Relaxed structures from a DFT study of these cases:
- acetic acid adsorbed on methylated amorphous SiO2 (a model of SiOCH), with 2.8 Si-CH3 and 1.4 OH per nm²
- the reaction OH* + AcOH → OAc* + H2O (AcOH = acetic acid) on methylated amorphous SiO2 (a model of SiOCH), with 2.8 Si-CH3 and 1.4 OH per nm²
- the reaction AcOH → OAc* + H* (by O-H scission, opening one of the surface's Si-O bonds; AcOH = acetic acid) on methylated amorphous SiO2 (a model of SiOCH), with 2.8 Si-CH3 and 1.4 OH per nm²

They can include metastable forms and reference structures, such as a clean host or a free molecule. Learned potentials proposed many of the starting structures, and made any amorphous part.

A slab (C6H24O58Si29), relaxed in r2SCAN+rVV10 with the first 34 atoms held:
117
Lattice="12.0481 0 0 -0.1842 12.0409 0 0 0 30" pbc="T T F"
H 6.495 8.504 6
H 1.397 2.37 6.221
H 5.891 4.253 6.189
H 11.44 11.547 6.236
O 0.269 11.59 6.618
O 0.771 2.226 6.933
O 8.161 3.645 7.092
H 10.634 4.226 7.212
Si 6.606 3.958 7.436
Si 6.571 8.685 7.449
Si 0.771 0.764 7.654
O 7.192 10.182 7.744
H 2.94 4.14 7.884
Si 9.444 3.98 8.027
O 5.941 2.668 8.148
O 7.549 7.546 8.092
O 5.076 8.57 8.086
O 2.237 0.405 8.21
O 6.488 5.182 8.481
O 9.145 0.083 8.704
O 11.695 0.874 8.784
O 9.067 5.368 8.81
O 3.884 10.753 8.875
O 9.703 2.679 8.951
Si 7.654 6.183 8.968
Si 7.948 10.878 9
Si 3.326 0.06 9.346
Si 10.2 1.178 9.301
Si 4.285 9.267 9.312
O 8.806 9.659 9.647
O 2.968 8.441 9.835
O 6.863 11.426 10.101
O 5.329 9.28 10.562
O 2.308 11.819 10.685
Si 3.017 4.297 9.332
O 3.023 5.892 9.474
O 4.475 1.161 9.662
Si 5.369 2.512 9.671
O 4.384 3.741 9.992
O 1.803 3.6 10.152
O 7.309 6.46 10.516
Si 2.851 7.024 10.582
O 6.538 2.624 10.811
O 10.322 1.083 10.903
Si 9.203 9.482 11.214
O 1.406 6.789 11.283
O 11.728 3.25 11.543
O 10.678 10.03 11.49
O 4.13 7.044 11.593
Si 1.298 3.312 11.667
O 9.026 7.966 11.716
Si 7.094 11.469 11.713
Si 10.468 2.322 11.934
O 9.043 3.152 11.872
Si 7.685 7.086 11.95
Si 4.98 8.402 11.924
Si 7.581 2.412 12.039
Si 2 0.294 12.128
O 7.935 0.845 12.065
O 8.168 10.344 12.097
O 1.972 1.929 12.216
O 0.31 11.838 12.333
O 6.42 7.959 12.514
O 1.682 4.573 12.644
Si 1.152 6.12 12.747
O 5.859 11.279 12.742
Si 11.431 10.613 12.796
O 4.03 9.25 12.915
O 8.012 5.957 13.032
O 2.745 11.598 13.228
O 11.69 6.126 13.348
O 0.281 9.365 13.297
O 10.756 1.81 13.422
O 7.071 2.758 13.54
H 9.229 3.879 13.75
O 1.925 7.168 13.735
O 10.402 11.244 13.891
Si 3.342 10.282 13.961
Si 1.133 8.475 14.35
Si 5.959 11.263 14.4
Si 10.324 0.702 14.53
O 9.161 4.266 14.633
Si 8.501 5.762 14.575
H 6.998 9.103 14.706
H 8.239 10.35 14.716
O 8.77 1.012 14.843
O 6.227 0.737 14.935
Si 7.386 1.875 14.916
Si 11.301 6.473 14.93
O 2.281 9.475 14.885
O 9.711 6.794 14.962
C 7.231 10.113 15.047
O 4.493 10.801 14.966
H 6.219 5.481 15.418
O 0.06 7.843 15.382
H 11.44 4.149 15.737
C 7.097 6.05 15.724
H 6.835 7.11 15.708
O 1.73 0.336 15.9
H 0.05 0.626 15.901
O 11.148 0.884 15.892
H 0.895 5.054 16.023
C 11.851 5.111 16.041
H 4.036 0.219 16.071
H 7.205 10.126 16.139
C 7.225 2.779 16.502
H 6.317 3.381 16.529
C 2.419 1.053 16.608
O 3.739 0.935 16.672
H 8.084 3.406 16.722
H 7.345 5.787 16.752
H 11.55 5.31 17.072
H 7.136 2.02 17.283
H 0.828 2.269 17.342
H 2.427 3.067 17.29
C 1.895 2.137 17.493
H 2.094 1.874 18.533

A slab (C6H24O58Si29), relaxed in r2SCAN+rVV10 with the first 34 atoms held:
117
Lattice="12.0481 0 0 -0.1842 12.0409 0 0 0 30" pbc="T T F"
H 6.495 8.504 6
H 1.397 2.37 6.221
H 5.891 4.253 6.189
H 11.44 11.547 6.236
O 0.269 11.59 6.618
O 0.771 2.226 6.933
O 8.161 3.645 7.092
H 10.634 4.226 7.212
Si 6.606 3.958 7.436
Si 6.571 8.685 7.449
Si 0.771 0.764 7.654
O 7.192 10.182 7.744
H 2.94 4.14 7.884
Si 9.444 3.98 8.027
O 5.941 2.668 8.148
O 7.549 7.546 8.092
O 5.076 8.57 8.086
O 2.237 0.405 8.21
O 6.488 5.182 8.481
O 9.145 0.083 8.704
O 11.695 0.874 8.784
O 9.067 5.368 8.81
O 3.884 10.753 8.875
O 9.703 2.679 8.951
Si 7.654 6.183 8.968
Si 7.948 10.878 9
Si 3.326 0.06 9.346
Si 10.2 1.178 9.301
Si 4.285 9.267 9.312
O 8.806 9.659 9.647
O 2.968 8.441 9.835
O 6.863 11.426 10.101
O 5.329 9.28 10.562
O 2.308 11.819 10.685
Si 3.02 4.31 9.328
O 3.05 5.905 9.454
O 4.475 1.16 9.66
Si 5.367 2.512 9.67
O 4.374 3.735 9.994
O 1.788 3.654 10.155
O 7.308 6.468 10.516
Si 2.862 7.021 10.576
O 6.531 2.628 10.813
O 10.335 1.096 10.902
Si 9.206 9.487 11.213
O 1.42 6.754 11.277
O 10.68 10.047 11.479
O 11.729 3.274 11.555
O 4.135 7.038 11.593
Si 1.296 3.322 11.662
O 9.025 7.972 11.718
Si 7.097 11.472 11.714
O 9.037 3.168 11.85
Si 10.461 2.343 11.927
Si 4.973 8.408 11.922
Si 7.583 2.415 12.034
Si 7.68 7.096 11.951
Si 2.009 0.304 12.13
O 7.943 0.851 12.052
O 8.173 10.35 12.096
O 1.995 1.942 12.173
O 0.317 11.855 12.342
O 6.413 7.969 12.517
O 1.715 4.565 12.678
O 5.867 11.278 12.744
Si 1.165 6.126 12.756
Si 11.426 10.63 12.79
O 3.982 9.261 12.868
O 8.004 5.964 13.032
O 0.272 9.374 13.282
O 2.746 11.638 13.262
O 10.729 1.834 13.416
O 11.709 6.113 13.358
O 7.086 2.753 13.54
O 1.932 7.189 13.728
H 9.231 3.885 13.764
O 10.392 11.26 13.879
Si 3.355 10.293 13.954
H 2.765 3.766 14.152
Si 1.13 8.496 14.34
Si 5.969 11.252 14.408
Si 10.324 0.718 14.522
O 9.162 4.282 14.641
Si 8.5 5.776 14.574
H 7.047 9.116 14.713
H 8.274 10.377 14.709
O 6.216 0.735 14.932
O 8.764 0.988 14.851
Si 7.385 1.863 14.914
O 3.3 3.354 14.86
Si 11.303 6.482 14.937
O 9.714 6.811 14.943
O 2.264 9.512 14.875
O 4.529 10.73 14.95
C 7.271 10.131 15.047
O 1.401 2.211 15.111
C 2.554 2.414 15.447
H 6.223 5.495 15.43
O 0.063 7.857 15.372
H 0.028 1.309 15.726
C 7.102 6.067 15.728
H 6.836 7.126 15.711
H 11.454 4.17 15.775
O 11.194 0.907 15.856
H 4.141 1.164 16.074
H 0.881 5.098 16.101
C 11.837 5.143 16.076
H 7.251 10.147 16.139
C 3.286 1.68 16.516
C 7.22 2.782 16.492
H 6.326 3.407 16.492
H 8.087 3.396 16.716
H 7.357 5.809 16.756
H 2.627 0.966 17
H 11.497 5.354 17.093
H 3.68 2.389 17.246
H 7.106 2.037 17.283

A slab (C6H24O58Si29), relaxed in r2SCAN+rVV10 with the first 34 atoms held:
117
Lattice="12.0481 0 0 -0.1842 12.0409 0 0 0 30" pbc="T T F"
H 6.495 8.504 6
H 1.397 2.37 6.221
H 5.891 4.253 6.189
H 11.44 11.547 6.236
O 0.269 11.59 6.618
O 0.771 2.226 6.933
O 8.161 3.645 7.092
H 10.634 4.226 7.212
Si 6.606 3.958 7.436
Si 6.571 8.685 7.449
Si 0.771 0.764 7.654
O 7.192 10.182 7.744
H 2.94 4.14 7.884
Si 9.444 3.98 8.027
O 5.941 2.668 8.148
O 7.549 7.546 8.092
O 5.076 8.57 8.086
O 2.237 0.405 8.21
O 6.488 5.182 8.481
O 9.145 0.083 8.704
O 11.695 0.874 8.784
O 9.067 5.368 8.81
O 3.884 10.753 8.875
O 9.703 2.679 8.951
Si 7.654 6.183 8.968
Si 7.948 10.878 9
Si 3.326 0.06 9.346
Si 10.2 1.178 9.301
Si 4.285 9.267 9.312
O 8.806 9.659 9.647
O 2.968 8.441 9.835
O 6.863 11.426 10.101
O 5.329 9.28 10.562
O 2.308 11.819 10.685
Si 3.012 4.302 9.329
O 3.019 5.896 9.469
O 4.473 1.163 9.663
Si 5.36 2.517 9.663
O 4.376 3.743 9.99
O 1.796 3.606 10.148
O 7.305 6.473 10.511
Si 2.857 7.025 10.582
O 6.54 2.643 10.783
O 10.317 1.083 10.905
Si 9.223 9.484 11.205
O 1.412 6.793 11.285
O 11.73 3.257 11.542
O 10.709 10.018 11.46
O 4.141 7.037 11.587
Si 1.302 3.317 11.665
O 9.03 7.972 11.713
Si 7.109 11.459 11.722
O 9.04 3.161 11.843
Si 10.463 2.338 11.917
Si 7.686 7.095 11.945
Si 4.98 8.405 11.926
Si 7.571 2.437 12.013
Si 2.001 0.296 12.13
O 7.891 0.864 12.078
O 8.224 10.378 12.089
O 1.971 1.931 12.21
O 0.306 11.846 12.336
O 6.421 7.961 12.52
O 1.686 4.577 12.643
Si 1.157 6.125 12.746
Si 11.423 10.617 12.778
O 5.913 11.189 12.779
O 3.982 9.246 12.878
O 8.042 5.942 12.994
O 11.694 6.122 13.343
O 0.254 9.375 13.318
O 2.728 11.609 13.252
O 10.733 1.835 13.419
O 7.06 2.839 13.498
O 1.917 7.179 13.738
H 9.215 3.84 13.758
O 10.358 11.255 13.842
Si 3.344 10.277 13.958
Si 1.122 8.483 14.356
Si 5.926 11.305 14.429
Si 10.252 0.696 14.462
Si 8.503 5.744 14.543
O 9.17 4.25 14.631
O 6.13 0.821 14.812
O 8.719 1.077 14.819
Si 7.307 1.928 14.865
Si 11.308 6.463 14.926
O 2.262 9.493 14.886
O 9.714 6.763 14.959
O 4.507 10.744 14.952
O 7.13 10.435 15.063
H 6.229 5.403 15.363
H 6.722 7.091 15.4
O 0.051 7.838 15.386
C 7.053 6.071 15.615
H 11.448 4.147 15.703
O 11.131 0.727 15.827
H 0.906 5.033 16.018
C 11.864 5.099 16.031
H 9.532 10.096 16.005
H 8.67 8.566 16.06
H 11.099 1.524 16.36
C 7.121 2.811 16.46
H 6.175 3.353 16.493
C 8.755 9.54 16.533
C 7.442 10.289 16.476
H 7.932 3.497 16.683
H 7.26 5.996 16.683
H 6.076 8.641 16.722
H 8.338 11.982 16.705
H 11.555 5.285 17.062
O 7.556 11.556 17.079
H 7.077 2.038 17.232
C 6.318 9.584 17.207
H 5.426 10.208 17.225
H 9.056 9.412 17.573
H 6.629 9.387 18.233

A slab (C6H24O58Si29), relaxed in r2SCAN+rVV10 with the first 34 atoms held:
117
Lattice="12.0481 0 0 -0.1842 12.0409 0 0 0 30" pbc="T T F"
H 6.495 8.504 6
H 1.397 2.37 6.221
H 5.891 4.253 6.189
H 11.44 11.547 6.236
O 0.269 11.59 6.618
O 0.771 2.226 6.933
O 8.161 3.645 7.092
H 10.634 4.226 7.212
Si 6.606 3.958 7.436
Si 6.571 8.685 7.449
Si 0.771 0.764 7.654
O 7.192 10.182 7.744
H 2.94 4.14 7.884
Si 9.444 3.98 8.027
O 5.941 2.668 8.148
O 7.549 7.546 8.092
O 5.076 8.57 8.086
O 2.237 0.405 8.21
O 6.488 5.182 8.481
O 9.145 0.083 8.704
O 11.695 0.874 8.784
O 9.067 5.368 8.81
O 3.884 10.753 8.875
O 9.703 2.679 8.951
Si 7.654 6.183 8.968
Si 7.948 10.878 9
Si 3.326 0.06 9.346
Si 10.2 1.178 9.301
Si 4.285 9.267 9.312
O 8.806 9.659 9.647
O 2.968 8.441 9.835
O 6.863 11.426 10.101
O 5.329 9.28 10.562
O 2.308 11.819 10.685
Si 3.02 4.3 9.334
O 3.015 5.894 9.482
O 4.474 1.164 9.663
Si 5.371 2.513 9.673
O 4.389 3.746 9.99
O 1.809 3.602 10.16
O 7.298 6.468 10.51
Si 2.846 7.028 10.591
O 6.539 2.625 10.816
O 10.322 1.081 10.903
Si 9.206 9.478 11.212
O 1.406 6.789 11.305
O 11.729 3.249 11.538
O 10.684 10.022 11.479
O 4.127 7.047 11.599
Si 1.298 3.315 11.671
O 9.022 7.962 11.715
Si 7.099 11.466 11.713
Si 10.472 2.319 11.936
O 9.048 3.148 11.879
Si 7.675 7.088 11.944
Si 4.976 8.408 11.925
Si 7.584 2.41 12.045
Si 2.002 0.297 12.128
O 7.936 0.844 12.065
O 8.177 10.347 12.096
O 1.976 1.933 12.226
O 0.31 11.847 12.318
O 6.417 7.967 12.514
O 1.672 4.57 12.661
O 5.866 11.266 12.741
Si 1.145 6.12 12.769
Si 11.443 10.611 12.778
O 4.021 9.258 12.91
O 7.985 5.944 13.014
O 2.744 11.609 13.236
O 0.317 9.374 13.258
O 10.78 1.806 13.421
O 11.685 6.124 13.375
O 7.081 2.751 13.549
H 9.247 3.902 13.757
O 1.918 7.164 13.762
O 10.418 11.235 13.881
Si 3.344 10.289 13.965
Si 1.134 8.491 14.345
Si 5.977 11.239 14.399
Si 10.349 0.692 14.526
O 9.176 4.301 14.634
Si 8.48 5.78 14.559
H 7.036 9.077 14.657
O 8.799 1.013 14.841
H 8.255 10.34 14.753
O 6.268 0.708 14.94
Si 7.407 1.863 14.92
Si 11.254 6.531 14.934
O 9.663 6.857 14.911
O 2.284 9.481 14.888
C 7.239 10.077 15.041
O 4.503 10.799 14.963
H 1.594 3.056 15.377
H 6.223 5.415 15.423
O 0.023 7.901 15.36
C 7.071 6.039 15.707
H 6.752 7.082 15.658
H 11.387 4.243 15.838
O 1.751 0.287 15.881
H 4.065 0.377 15.901
H 0.069 0.569 15.903
O 11.178 0.864 15.885
C 2.417 1.281 16.125
C 11.729 5.231 16.142
H 7.177 10.049 16.131
O 3.741 1.26 16.172
H 0.766 5.22 16.262
C 1.845 2.639 16.355
C 7.245 2.766 16.505
H 6.305 3.315 16.555
H 8.074 3.44 16.699
H 7.334 5.821 16.742
H 2.56 3.298 16.84
H 0.919 2.569 16.921
H 11.298 5.458 17.12
H 7.223 2.008 17.292

A slab (C6H24O58Si29), relaxed in r2SCAN+rVV10 with the first 34 atoms held:
117
Lattice="12.0481 0 0 -0.1842 12.0409 0 0 0 30" pbc="T T F"
H 6.495 8.504 6
H 1.397 2.37 6.221
H 5.891 4.253 6.189
H 11.44 11.547 6.236
O 0.269 11.59 6.618
O 0.771 2.226 6.933
O 8.161 3.645 7.092
H 10.634 4.226 7.212
Si 6.606 3.958 7.436
Si 6.571 8.685 7.449
Si 0.771 0.764 7.654
O 7.192 10.182 7.744
H 2.94 4.14 7.884
Si 9.444 3.98 8.027
O 5.941 2.668 8.148
O 7.549 7.546 8.092
O 5.076 8.57 8.086
O 2.237 0.405 8.21
O 6.488 5.182 8.481
O 9.145 0.083 8.704
O 11.695 0.874 8.784
O 9.067 5.368 8.81
O 3.884 10.753 8.875
O 9.703 2.679 8.951
Si 7.654 6.183 8.968
Si 7.948 10.878 9
Si 3.326 0.06 9.346
Si 10.2 1.178 9.301
Si 4.285 9.267 9.312
O 8.806 9.659 9.647
O 2.968 8.441 9.835
O 6.863 11.426 10.101
O 5.329 9.28 10.562
O 2.308 11.819 10.685
Si 3.02 4.3 9.334
O 3.014 5.895 9.482
O 4.474 1.164 9.663
Si 5.372 2.513 9.673
O 4.389 3.746 9.99
O 1.81 3.602 10.161
O 7.297 6.468 10.51
Si 2.846 7.028 10.592
O 6.54 2.624 10.816
O 10.322 1.081 10.903
Si 9.206 9.478 11.212
O 1.407 6.789 11.308
O 11.73 3.249 11.538
O 10.685 10.021 11.478
O 4.128 7.047 11.599
Si 1.298 3.315 11.672
O 9.022 7.961 11.714
Si 7.1 11.465 11.712
Si 10.473 2.319 11.937
O 9.049 3.148 11.88
Si 7.675 7.089 11.944
Si 4.976 8.408 11.925
Si 7.585 2.41 12.045
Si 2.003 0.298 12.128
O 7.936 0.843 12.066
O 8.178 10.346 12.096
O 1.976 1.933 12.228
O 0.31 11.847 12.316
O 6.417 7.968 12.514
O 1.672 4.57 12.664
O 5.867 11.265 12.741
Si 1.146 6.12 12.772
Si 11.443 10.611 12.777
O 4.02 9.257 12.91
O 7.983 5.944 13.014
O 2.745 11.609 13.236
O 0.32 9.375 13.256
O 10.782 1.805 13.421
O 11.686 6.123 13.379
O 7.081 2.751 13.549
H 9.247 3.904 13.757
O 1.918 7.165 13.764
O 10.418 11.234 13.88
Si 3.345 10.289 13.965
Si 1.134 8.493 14.345
Si 5.979 11.237 14.399
Si 10.35 0.691 14.526
O 9.175 4.303 14.634
Si 8.479 5.782 14.558
H 7.043 9.076 14.647
O 8.801 1.014 14.84
H 8.257 10.343 14.762
O 6.271 0.705 14.94
Si 7.409 1.862 14.92
Si 11.252 6.536 14.936
O 9.66 6.861 14.908
O 2.284 9.482 14.888
C 7.24 10.073 15.04
O 4.504 10.799 14.962
H 1.711 3.102 15.283
H 6.222 5.416 15.423
O 0.021 7.906 15.359
C 7.07 6.04 15.707
H 6.752 7.084 15.659
O 1.752 0.299 15.869
H 4.068 0.388 15.884
H 0.071 0.57 15.901
O 11.178 0.859 15.885
H 11.361 4.257 15.867
C 2.42 1.299 16.086
O 3.744 1.277 16.135
H 7.17 10.037 16.13
C 11.722 5.243 16.154
C 1.854 2.665 16.277
H 0.759 5.219 16.263
C 7.243 2.765 16.505
H 6.299 3.308 16.554
H 8.067 3.446 16.697
H 7.335 5.822 16.742
H 0.88 2.609 16.754
H 2.537 3.303 16.833
H 11.304 5.491 17.133
H 7.226 2.008 17.292

A slab (C4H20O56Si29), relaxed in r2SCAN+rVV10 with the first 34 atoms held:
109
Lattice="12.0481 0 0 -0.1842 12.0409 0 0 0 30" pbc="T T F"
H 6.495 8.504 6
H 1.397 2.37 6.221
H 5.891 4.253 6.189
H 11.44 11.547 6.236
O 0.269 11.59 6.618
O 0.771 2.226 6.933
O 8.161 3.645 7.092
H 10.634 4.226 7.212
Si 6.606 3.958 7.436
Si 6.571 8.685 7.449
Si 0.771 0.764 7.654
O 7.192 10.182 7.744
H 2.94 4.14 7.884
Si 9.444 3.98 8.027
O 5.941 2.668 8.148
O 7.549 7.546 8.092
O 5.076 8.57 8.086
O 2.237 0.405 8.21
O 6.488 5.182 8.481
O 9.145 0.083 8.704
O 11.695 0.874 8.784
O 9.067 5.368 8.81
O 3.884 10.753 8.875
O 9.703 2.679 8.951
Si 7.654 6.183 8.968
Si 7.948 10.878 9
Si 3.326 0.06 9.346
Si 10.2 1.178 9.301
Si 4.285 9.267 9.312
O 8.806 9.659 9.647
O 2.968 8.441 9.835
O 6.863 11.426 10.101
O 5.329 9.28 10.562
O 2.308 11.819 10.685
Si 3.013 4.297 9.331
O 3.008 5.892 9.471
O 4.473 1.164 9.663
Si 5.367 2.515 9.67
O 4.382 3.745 9.99
O 1.8 3.596 10.151
O 7.307 6.466 10.516
Si 2.849 7.024 10.582
O 6.538 2.629 10.808
O 10.325 1.085 10.903
Si 9.203 9.482 11.212
O 1.408 6.794 11.294
O 10.682 10.03 11.475
O 11.728 3.255 11.55
O 4.137 7.032 11.582
Si 1.3 3.315 11.668
O 9.019 7.97 11.72
Si 7.092 11.467 11.715
Si 10.469 2.326 11.934
O 9.043 3.151 11.877
Si 4.968 8.402 11.918
Si 7.577 2.413 12.038
Si 7.674 7.093 11.952
Si 2.009 0.295 12.132
O 7.93 0.848 12.063
O 8.181 10.356 12.097
O 1.97 1.928 12.216
O 0.319 11.832 12.335
O 6.409 7.968 12.517
O 1.69 4.574 12.643
O 5.864 11.262 12.743
Si 1.16 6.12 12.756
Si 11.44 10.6 12.778
O 3.972 9.248 12.866
O 8 5.964 13.034
O 0.282 9.349 13.276
O 2.737 11.619 13.264
O 10.764 1.8 13.419
O 11.701 6.125 13.361
O 7.067 2.762 13.537
H 9.213 3.892 13.737
O 1.936 7.169 13.745
O 10.421 11.229 13.893
Si 3.354 10.28 13.957
Si 1.136 8.476 14.345
Si 5.964 11.247 14.41
Si 10.309 0.687 14.504
O 9.168 4.279 14.622
Si 8.501 5.772 14.575
H 7.054 9.115 14.718
H 8.275 10.379 14.718
O 8.769 1.014 14.828
O 6.219 0.73 14.925
Si 7.372 1.868 14.908
Si 11.3 6.481 14.94
O 2.258 9.506 14.88
O 4.53 10.711 14.949
O 9.71 6.809 14.954
C 7.272 10.131 15.052
H 6.231 5.463 15.436
O 0.058 7.859 15.379
C 7.101 6.052 15.729
H 6.818 7.106 15.701
H 11.422 4.172 15.783
O 11.128 0.868 15.888
H 11.942 0.379 16.01
H 0.877 5.069 16.073
C 11.835 5.137 16.073
H 7.247 10.146 16.144
C 7.235 2.771 16.496
H 6.321 3.363 16.545
H 8.09 3.411 16.695
H 7.359 5.807 16.76
H 11.522 5.354 17.097
H 7.177 2.012 17.28

A slab (C4H20O56Si29), relaxed in r2SCAN+rVV10 with the first 34 atoms held:
109
Lattice="12.0481 0 0 -0.1842 12.0409 0 0 0 30" pbc="T T F"
H 6.495 8.504 6
H 1.397 2.37 6.221
H 5.891 4.253 6.189
H 11.44 11.547 6.235
O 0.269 11.591 6.618
O 0.771 2.226 6.933
O 8.161 3.645 7.092
H 10.633 4.226 7.212
Si 6.606 3.958 7.436
Si 6.571 8.685 7.449
Si 0.771 0.764 7.654
O 7.192 10.182 7.744
H 2.94 4.14 7.884
Si 9.444 3.98 8.027
O 5.941 2.668 8.148
O 7.549 7.546 8.092
O 5.076 8.57 8.086
O 2.237 0.405 8.21
O 6.488 5.182 8.481
O 9.145 0.083 8.704
O 11.695 0.874 8.784
O 9.067 5.368 8.81
O 3.884 10.753 8.875
O 9.703 2.679 8.951
Si 7.654 6.183 8.968
Si 7.948 10.878 9.001
Si 3.326 0.06 9.346
Si 10.2 1.178 9.301
Si 4.285 9.267 9.312
O 8.806 9.659 9.647
O 2.968 8.441 9.835
O 6.863 11.426 10.101
O 5.329 9.28 10.562
O 2.308 11.819 10.685
Si 3.015 4.298 9.331
O 3.013 5.893 9.468
O 4.473 1.163 9.661
Si 5.366 2.514 9.669
O 4.384 3.745 9.99
O 1.802 3.599 10.151
O 7.306 6.462 10.516
Si 2.85 7.024 10.58
O 6.536 2.623 10.808
O 10.323 1.087 10.904
Si 9.204 9.48 11.212
O 1.408 6.793 11.288
O 11.726 3.26 11.542
O 10.683 10.024 11.477
O 4.136 7.032 11.582
Si 1.298 3.315 11.667
O 9.019 7.967 11.719
Si 7.093 11.465 11.714
Si 10.465 2.334 11.926
O 9.038 3.156 11.869
Si 4.968 8.402 11.919
Si 7.577 2.411 12.036
Si 7.674 7.091 11.951
Si 2.006 0.292 12.134
O 7.932 0.846 12.07
O 8.179 10.352 12.095
O 1.965 1.928 12.214
O 0.315 11.829 12.334
O 6.409 7.964 12.517
O 1.683 4.575 12.644
O 5.863 11.261 12.741
Si 1.156 6.123 12.75
Si 11.434 10.602 12.785
O 3.976 9.247 12.869
O 8.004 5.962 13.034
O 11.693 6.13 13.349
O 0.268 9.351 13.295
O 2.739 11.614 13.259
O 10.755 1.819 13.417
O 7.07 2.763 13.537
H 9.204 3.882 13.749
O 1.927 7.17 13.741
O 10.392 11.238 13.872
Si 3.353 10.279 13.959
Si 1.133 8.478 14.353
Si 5.965 11.241 14.407
Si 10.317 0.688 14.492
O 9.164 4.275 14.632
Si 8.498 5.771 14.576
H 7.072 9.115 14.695
H 8.281 10.389 14.728
O 6.229 0.724 14.921
O 8.782 1.036 14.854
Si 7.371 1.869 14.907
Si 11.3 6.48 14.93
O 2.264 9.497 14.882
O 4.532 10.711 14.949
O 9.709 6.802 14.96
C 7.276 10.127 15.046
H 6.225 5.466 15.428
O 0.061 7.845 15.387
H 11.465 4.152 15.665
C 7.093 6.056 15.723
H 6.81 7.11 15.686
O 11.256 0.753 15.808
C 11.835 5.107 16.036
H 0.878 5.072 16.08
H 7.238 10.126 16.138
H 11.182 1.52 16.377
C 7.205 2.777 16.492
H 6.279 3.351 16.527
H 8.041 3.438 16.699
H 7.344 5.819 16.757
H 11.467 5.258 17.053
H 7.149 2.021 17.279

A slab (C6H22O57Si29), relaxed in r2SCAN+rVV10 with the first 34 atoms held:
114
Lattice="12.0481 0 0 -0.1842 12.0409 0 0 0 30" pbc="T T F"
H 6.495 8.504 6
H 1.397 2.37 6.221
H 5.891 4.253 6.189
H 11.44 11.547 6.235
O 0.269 11.591 6.618
O 0.771 2.226 6.933
O 8.161 3.645 7.092
H 10.633 4.226 7.212
Si 6.606 3.958 7.436
Si 6.571 8.685 7.449
Si 0.771 0.764 7.654
O 7.192 10.182 7.744
H 2.94 4.14 7.884
Si 9.444 3.98 8.027
O 5.941 2.668 8.148
O 7.549 7.546 8.092
O 5.076 8.57 8.086
O 2.237 0.405 8.21
O 6.488 5.182 8.481
O 9.145 0.083 8.704
O 11.695 0.874 8.784
O 9.067 5.368 8.81
O 3.884 10.753 8.875
O 9.703 2.679 8.951
Si 7.654 6.183 8.968
Si 7.948 10.878 9.001
Si 3.326 0.06 9.346
Si 10.2 1.178 9.301
Si 4.285 9.267 9.312
O 8.806 9.659 9.647
O 2.968 8.441 9.835
O 6.863 11.426 10.101
O 5.329 9.28 10.562
O 2.308 11.819 10.685
Si 3.015 4.298 9.332
O 3.01 5.893 9.471
O 4.473 1.164 9.662
Si 5.367 2.514 9.669
O 4.385 3.745 9.99
O 1.803 3.596 10.151
O 7.305 6.463 10.516
Si 2.849 7.024 10.582
O 6.538 2.625 10.809
O 10.326 1.088 10.904
Si 9.205 9.477 11.21
O 1.408 6.794 11.295
O 11.729 3.264 11.547
O 10.69 10.016 11.464
O 4.136 7.033 11.583
Si 1.301 3.317 11.668
O 9.019 7.966 11.718
Si 7.095 11.464 11.716
Si 10.469 2.335 11.926
O 9.041 3.153 11.875
Si 4.968 8.403 11.919
Si 7.577 2.411 12.038
Si 7.673 7.091 11.953
Si 2.007 0.294 12.133
O 7.934 0.845 12.068
O 8.187 10.355 12.094
O 1.965 1.928 12.215
O 0.317 11.827 12.331
O 6.409 7.968 12.516
O 1.692 4.575 12.644
O 5.869 11.257 12.746
Si 1.163 6.122 12.759
Si 11.44 10.593 12.769
O 3.973 9.25 12.868
O 7.999 5.963 13.036
O 0.277 9.349 13.285
O 2.738 11.619 13.262
O 10.768 1.808 13.414
O 11.705 6.123 13.365
O 7.07 2.761 13.539
H 9.209 3.892 13.743
O 1.937 7.172 13.746
O 10.391 11.226 13.855
Si 3.356 10.282 13.958
Si 1.137 8.478 14.351
Si 5.972 11.238 14.414
Si 10.296 0.675 14.461
O 9.166 4.28 14.627
Si 8.501 5.775 14.577
H 7.064 9.109 14.71
O 8.781 1.032 14.842
H 8.285 10.376 14.751
O 6.228 0.724 14.924
Si 7.37 1.869 14.91
Si 11.302 6.483 14.943
O 2.261 9.507 14.883
O 9.712 6.81 14.952
O 4.532 10.714 14.95
C 7.275 10.122 15.059
H 6.235 5.462 15.449
O 0.065 7.853 15.387
C 7.104 6.056 15.734
H 6.817 7.109 15.701
O 11.316 0.89 15.754
H 11.425 4.169 15.772
H 0.871 5.073 16.095
C 11.828 5.134 16.077
H 7.243 10.127 16.151
C 7.227 2.77 16.499
H 6.3 3.341 16.554
H 8.067 3.43 16.691
C 11.184 0.071 16.83
H 7.368 5.819 16.765
O 10.088 11.33 16.92
H 11.496 5.345 17.096
H 1.193 0.052 17.346
H 7.191 2.008 17.283
C 0.234 0.265 17.823
H 0.263 1.307 18.144
H -0.1 11.649 18.673
